Relaxed structures: I41/a SrWO4(101) on Pmc21 AlInN2(010) [wurtzite (10-10)]

2 cells of SrWO4(101) on 4 of AlInN2(010), with [010] along [001]; the film is strained by +1.0% and −0.7% in the plane and +0.3% along its normal. The learned potential PET-MAD placed the film on the substrate, for up to three pairs of terminations. DFT then relaxed up to 6 Å on each side of the interface, with the rest of the substrate held and the rest of the film rigid, and the same atoms of each slab alone.

The interface (32 Al, 32 In, 64 N, 64 O, 16 Sr and 16 W atoms), relaxed in r2SCAN+rVV10:
224
Lattice="0 5.3682 0 -13.1522 0 0 0 0 56" pbc="T T F"
N -9.864 3.134 7.259
N -6.577 3.134 7.259
N -3.288 3.134 7.259
N 0 3.134 7.259
In -9.866 5.17 7.418
In -6.578 5.17 7.418
In -3.29 5.17 7.418
In -0.002 5.17 7.418
Al -11.508 2.661 8.042
Al -8.22 2.661 8.042
Al -4.932 2.661 8.042
Al -1.644 2.661 8.042
N -11.51 0.783 8.281
N -8.222 0.783 8.281
N -4.934 0.783 8.281
N -1.646 0.783 8.281
N -11.509 3.475 9.807
N -8.221 3.475 9.807
N -4.933 3.475 9.807
N -1.645 3.475 9.807
Al -11.508 5.346 10.022
Al -8.22 5.346 10.022
Al -4.932 5.346 10.022
Al -1.644 5.346 10.022
N -9.865 0.509 10.838
N -6.577 0.509 10.838
N -3.289 0.509 10.838
N -0.001 0.509 10.838
In -9.865 2.694 10.902
In -6.577 2.694 10.902
In -3.289 2.694 10.902
In -0.001 2.694 10.902
In -9.864 5.364 12.932
In -6.576 5.364 12.932
In -3.288 5.364 12.932
In 0 5.364 12.932
N -9.864 3.183 13.012
N -6.576 3.183 13.012
N -3.288 3.183 13.012
N 0 3.183 13.012
Al -11.508 2.673 13.876
Al -8.22 2.673 13.876
Al -4.932 2.673 13.876
Al -1.644 2.673 13.876
N -11.508 0.796 14.028
N -8.22 0.796 14.028
N -4.932 0.796 14.028
N -1.644 0.796 14.028
N -11.508 3.481 15.572
N -8.22 3.481 15.572
N -4.932 3.481 15.572
N -1.644 3.481 15.572
Al -11.508 5.357 15.724
Al -8.22 5.357 15.724
Al -4.932 5.357 15.724
Al -1.644 5.357 15.724
N -9.864 0.499 16.588
N -6.576 0.499 16.588
N -3.288 0.499 16.588
N 0 0.499 16.588
In -9.864 2.68 16.667
In -6.576 2.68 16.667
In -3.288 2.68 16.667
In 0 2.68 16.667
In -9.864 5.364 18.694
In -6.576 5.364 18.694
In -3.288 5.364 18.694
In 0 5.364 18.694
N -9.864 3.183 18.774
N -6.576 3.183 18.774
N -3.288 3.183 18.774
N 0 3.183 18.774
Al -11.508 2.673 19.638
Al -8.22 2.673 19.638
Al -4.932 2.673 19.638
Al -1.644 2.673 19.638
N -11.508 0.796 19.79
N -8.22 0.796 19.79
N -4.932 0.796 19.79
N -1.644 0.796 19.79
N -11.508 3.481 21.334
N -8.22 3.481 21.334
N -4.932 3.481 21.334
N -1.644 3.481 21.334
Al -11.508 5.357 21.486
Al -8.22 5.357 21.486
Al -4.932 5.357 21.486
Al -1.644 5.357 21.486
N -9.864 0.499 22.35
N -6.576 0.499 22.35
N -3.288 0.499 22.35
N 0 0.499 22.35
In -9.864 2.68 22.429
In -6.576 2.68 22.429
In -3.288 2.68 22.429
In 0 2.68 22.429
In -6.602 0.011 24.458
In -3.256 0.02 24.454
In -0.005 0.002 24.468
N -13.133 3.186 24.543
N -6.592 3.2 24.52
N -3.278 3.209 24.527
In -9.846 5.362 24.466
N -9.869 3.177 24.558
Al -4.939 2.699 25.34
Al -11.511 2.647 25.422
Al -8.213 2.659 25.386
Al -1.634 2.68 25.377
N -11.495 0.766 25.542
N -4.931 0.832 25.456
N -8.226 0.785 25.597
N -1.632 0.808 25.571
N -4.961 3.55 27.049
N -8.209 3.456 27.109
N -1.623 3.504 27.078
Al -4.918 0.075 27.168
N -11.518 3.393 27.212
Al -11.507 5.314 27.249
Al -1.64 0.012 27.34
Al -8.21 5.33 27.359
In -9.806 2.422 28.042
In -3.299 2.699 28.013
N -13.113 0.393 28.123
N -6.503 0.53 28.086
N -3.336 0.603 28.08
In -0.082 2.467 28.113
In -6.568 2.628 28.089
N -9.892 0.336 28.165
O -3.279 3.864 30.005
O -9.409 2.643 30.208
Sr -11.448 4.392 30.245
Sr -4.884 0.514 30.26
O -0.539 3.099 30.286
O -7.392 0.532 30.791
O -6.289 3.141 30.871
W -2.095 3.261 31.206
O -12.919 0.514 31.356
W -8.774 1.394 31.384
O -2.854 1.692 31.551
O -9.995 0.159 31.823
O -11.312 2.644 32.394
O -4.811 4.87 32.46
W -6.119 3.686 32.584
O -2.006 4.275 32.656
W -12.417 1.286 32.837
O -8.239 2.166 32.912
O -7.412 4.606 33.43
O -0.785 1.931 33.524
O -5.432 2.372 33.591
Sr -3.245 0.998 33.879
Sr -9.807 3.918 33.923
O -11.891 5.325 33.93
Sr -7.094 1.132 35.096
Sr -0.523 3.855 35.114
O -11.532 2.428 35.249
O -4.966 5.097 35.264
O -9.527 0.404 35.59
O -2.95 3.088 35.59
O -2.006 0.381 36.006
O -8.582 3.065 36.006
W -10.954 1.141 36.356
W -4.378 3.825 36.356
O -5.598 2.546 36.651
O -12.174 5.23 36.651
O -0.41 2.433 37.281
O -6.986 5.117 37.281
W -1.624 1.147 37.576
W -8.2 3.831 37.576
O -10.577 1.904 37.929
O -4 4.588 37.929
O -3.051 1.878 38.349
O -9.627 4.562 38.349
O -7.649 2.573 38.711
O -1.073 5.257 38.711
Sr -5.495 1.146 38.818
Sr -12.071 3.83 38.818
Sr -9.351 1.142 40.042
Sr -2.775 3.826 40.042
O -0.616 2.402 40.151
O -7.192 5.086 40.151
O -11.795 0.404 40.52
O -5.219 3.088 40.52
O -4.274 0.381 40.937
O -10.851 3.065 40.937
W -0.07 1.141 41.286
W -6.646 3.825 41.286
O -7.866 2.546 41.582
O -1.29 5.23 41.582
O -2.678 2.433 42.211
O -9.254 5.117 42.211
W -3.892 1.147 42.507
W -10.468 3.831 42.507
O -12.845 1.904 42.86
O -6.269 4.588 42.86
O -5.319 1.878 43.28
O -11.896 4.562 43.28
O -9.917 2.573 43.642
O -3.341 5.257 43.642
Sr -7.763 1.146 43.749
Sr -1.187 3.83 43.749
Sr -11.657 1.143 44.977
Sr -5.081 3.827 44.977
O -2.897 2.474 45.112
O -9.473 5.158 45.112
O -0.891 0.374 45.438
O -7.467 3.059 45.438
O -6.521 0.327 45.993
O -13.097 3.011 45.993
W -2.321 1.155 46.174
W -8.898 3.84 46.174
O -10.133 2.568 46.416
O -3.557 5.252 46.416
O -5.049 2.546 47.228
O -11.626 5.23 47.228
W -6.15 1.156 47.549
W -12.726 3.84 47.549
O -2.079 1.845 47.779
O -8.655 4.529 47.779
O -7.62 1.787 48.306
O -1.044 4.471 48.306
Sr -9.978 1.216 48.41
Sr -3.402 3.9 48.41
O -5.322 0.098 48.706
O -11.898 2.782 48.706

The strained slab of I41/a SrWO4(101) alone (64 O, 16 Sr and 16 W atoms), relaxed in r2SCAN+rVV10:
96
Lattice="0 5.3682 0 -13.1522 0 0 0 0 32" pbc="T T F"
O -9.523 2.212 6.736
O -2.947 4.895 6.736
Sr -4.874 1.093 7.016
Sr -11.45 3.777 7.016
O -7.232 0.523 7.142
O -0.656 3.207 7.142
O -6.197 3.149 7.65
O -12.773 0.465 7.65
W -8.705 1.15 7.897
W -2.129 3.834 7.897
O -3.233 2.448 8.211
O -9.809 5.133 8.211
O -11.295 2.436 9.02
O -4.719 5.12 9.02
W -12.53 1.16 9.253
W -5.954 3.844 9.253
O -8.338 1.984 9.447
O -1.762 4.668 9.447
O -0.82 1.94 9.971
O -7.396 4.624 9.971
O -5.372 2.537 10.326
O -11.948 5.221 10.326
Sr -3.201 1.164 10.473
Sr -9.777 3.848 10.473
Sr -7.095 1.168 11.66
Sr -0.519 3.853 11.66
O -11.534 2.43 11.821
O -4.958 5.114 11.821
O -9.517 0.423 12.157
O -2.941 3.107 12.157
O -1.996 0.4 12.573
O -8.573 3.084 12.573
W -10.944 1.16 12.923
W -4.368 3.845 12.923
O -5.588 2.565 13.219
O -12.164 5.249 13.219
O -0.4 2.452 13.848
O -6.976 5.136 13.848
W -1.614 1.166 14.143
W -8.19 3.85 14.143
O -10.567 1.923 14.496
O -3.991 4.607 14.496
O -3.041 1.897 14.917
O -9.617 4.581 14.917
O -7.639 2.592 15.279
O -1.063 5.276 15.279
Sr -5.485 1.165 15.386
Sr -12.061 3.849 15.386
Sr -9.341 1.161 16.61
Sr -2.765 3.845 16.61
O -0.606 2.421 16.719
O -7.182 5.105 16.719
O -11.785 0.423 17.088
O -5.209 3.107 17.088
O -4.265 0.4 17.504
O -10.841 3.084 17.504
W -0.06 1.16 17.854
W -6.636 3.845 17.854
O -7.856 2.565 18.15
O -1.28 5.249 18.15
O -2.668 2.452 18.779
O -9.244 5.136 18.779
W -3.882 1.166 19.074
W -10.458 3.85 19.074
O -12.835 1.923 19.427
O -6.259 4.607 19.427
O -5.31 1.897 19.848
O -11.886 4.581 19.848
O -9.907 2.592 20.21
O -3.331 5.276 20.21
Sr -7.753 1.165 20.316
Sr -1.177 3.849 20.316
Sr -11.647 1.162 21.545
Sr -5.071 3.846 21.545
O -2.887 2.493 21.679
O -9.463 5.177 21.679
O -0.881 0.394 22.006
O -7.457 3.078 22.006
O -6.511 0.346 22.561
O -13.087 3.031 22.561
W -2.312 1.175 22.741
W -8.888 3.859 22.741
O -10.123 2.587 22.983
O -3.547 5.271 22.983
O -5.04 2.565 23.795
O -11.616 5.249 23.795
W -6.14 1.175 24.116
W -12.716 3.859 24.116
O -2.07 1.864 24.346
O -8.646 4.548 24.346
O -7.611 1.806 24.873
O -1.034 4.491 24.873
Sr -9.968 1.235 24.978
Sr -3.392 3.919 24.978
O -5.312 0.117 25.274
O -11.888 2.801 25.274
